Relaxed crystal structures

KRuAs (P4/nmm), relaxed in r2SCAN:
{"group": "P4/nmm", "origin": 2, "cell": {"a": 4.133, "c": 10.459}, "sites": [["Ru", "2a", 0.75, 0.25, 0], ["As", "2c", 0.25, 0.25, 0.121], ["K", "2c", 0.25, 0.25, 0.7224]]}

Na2MoPdAs2 (P-4m2), relaxed in r2SCAN:
{"group": "P-4m2", "cell": {"a": 4.169, "c": 6.92}, "sites": [["Mo", "1a", 0, 0, 0], ["Pd", "1b", 0.5, 0.5, 0], ["As", "2g", 0, 0.5, 0.2056], ["Na", "2g", 0, 0.5, 0.6494]]}

Na2MoPdAs2 (Pccm), relaxed in r2SCAN:
{"group": "Pccm", "cell": {"a": 5.91, "b": 6.9, "c": 5.903}, "sites": [["Na", "4q", 0.2704, 0.3454, 0], ["Mo", "2e", 0, 0, 0.25], ["Pd", "2f", 0.5, 0, 0.25], ["As", "4q", 0.2286, 0.7874, 0]]}

Na3Tc2PdAs3 (Cmme), relaxed in r2SCAN:
{"group": "Cmme", "cell": {"a": 5.811, "b": 17.46, "c": 6.941}, "sites": [["Pd", "4a", 0.25, 0, 0], ["Tc", "8j", 0.25, 0.3314, 0], ["As", "4g", 0, 0.25, 0.2109], ["As", "8m", 0, 0.5916, 0.2059], ["Na", "4g", 0, 0.25, 0.6392], ["Na", "8m", 0, 0.581, 0.6598]]}

Na2MoPdAs2 (P21/m), relaxed in r2SCAN:
{"group": "P2_1/m", "cell": {"a": 8.267, "b": 4.008, "c": 7.176, "beta": 88.98}, "sites": [["Mo", "2e", 0.8797, 0.25, 0.007], ["Pd", "2e", 0.3798, 0.25, -0.0034], ["As", "2e", 0.1254, 0.25, 0.2175], ["As", "2e", 0.6378, 0.25, 0.2159], ["Na", "2e", 0.126, 0.25, 0.637], ["Na", "2e", 0.6177, 0.25, 0.6609]]}

Na3Tc2PdAs3 (P21/m), relaxed in r2SCAN:
{"group": "P2_1/m", "cell": {"a": 12.282, "b": 4.021, "c": 7.073, "beta": 89.16}, "sites": [["Pd", "2e", 0.9212, 0.25, -0.0056], ["Tc", "2e", 0.2537, 0.25, 0.0155], ["Tc", "2e", 0.5796, 0.25, -0.003], ["As", "2e", 0.0938, 0.25, 0.2197], ["As", "2e", 0.4174, 0.25, 0.2171], ["As", "2e", 0.7442, 0.25, 0.1942], ["Na", "2e", 0.0837, 0.25, 0.6652], ["Na", "2e", 0.4178, 0.25, 0.6489], ["Na", "2e", 0.7483, 0.25, 0.6362]]}

Na3MoRh2As3 (P21/m), relaxed in r2SCAN:
{"group": "P2_1/m", "cell": {"a": 12.192, "b": 4.043, "c": 7.062, "beta": 89.95}, "sites": [["Mo", "2e", 0.9178, 0.25, 0.0031], ["Rh", "2e", 0.2511, 0.25, -0.0018], ["Rh", "2e", 0.582, 0.25, -0.002], ["As", "2e", 0.0855, 0.25, 0.2215], ["As", "2e", 0.4159, 0.25, 0.194], ["As", "2e", 0.751, 0.25, 0.2058], ["Na", "2e", 0.0834, 0.25, 0.6423], ["Na", "2e", 0.4157, 0.25, 0.662], ["Na", "2e", 0.7478, 0.25, 0.6521]]}

Na3MoRh2As3 (P21/m), relaxed in PBEsol:
{"group": "P2_1/m", "cell": {"a": 12.114, "b": 4.014, "c": 7.071, "beta": 90}, "sites": [["Mo", "2e", 0.9178, 0.25, 0.0029], ["Rh", "2e", 0.2505, 0.25, 0], ["Rh", "2e", 0.5821, 0.25, -0.0013], ["As", "2e", 0.0856, 0.25, 0.2203], ["As", "2e", 0.4159, 0.25, 0.1944], ["As", "2e", 0.7501, 0.25, 0.2048], ["Na", "2e", 0.0835, 0.25, 0.6422], ["Na", "2e", 0.4158, 0.25, 0.6598], ["Na", "2e", 0.7477, 0.25, 0.6505]]}
